Relaxed structures from a DFT study of gaseous AlMe3(NH3); name: amminetrimethylaluminium

They can include metastable forms and fragments. An ion may have rearranged or come apart. Learned potentials proposed many of the starting structures.

The neutral form of AlMe3(NH3) (1 Al, 3 C, 12 H and 1 N atoms, singlet), relaxed in ωB97X-D3(BJ):
17
pbc="F F F"
Al -0.002 -0.213 0.17
C 1.355 -1.355 -0.705
H 1.496 -2.299 -0.148
H 1.075 -1.646 -1.734
H 2.352 -0.879 -0.759
C -1.895 -0.761 -0.004
H -2.604 0.026 0.312
H -2.112 -1.641 0.628
H -2.166 -1.051 -1.036
C 0.526 0.696 1.846
H 1.523 1.169 1.784
H -0.189 1.48 2.156
H 0.578 -0.02 2.686
N 0.014 1.412 -1.13
H -0.239 1.124 -2.07
H 0.937 1.836 -1.168
H -0.647 2.122 -0.828

The cation of AlMe3(NH3) (1 Al, 3 C, 12 H and 1 N atoms, charge +1, doublet), relaxed in ωB97X-D3(BJ):
17
pbc="F F F"
Al 0.335 -0.025 0.129
C 1.264 -1.439 -0.801
H 1.269 -2.371 -0.211
H 0.836 -1.674 -1.789
H 2.32 -1.155 -0.959
C -1.845 -0.868 0.093
H -2.397 0 0.471
H -1.651 -1.688 0.793
H -1.909 -1.117 -0.973
C 0.345 0.747 1.9
H 1.301 1.273 2.071
H -0.466 1.473 2.071
H 0.265 -0.031 2.677
N 0.1 1.496 -1.182
H -0.14 1.187 -2.125
H 0.976 2.014 -1.27
H -0.602 2.178 -0.896
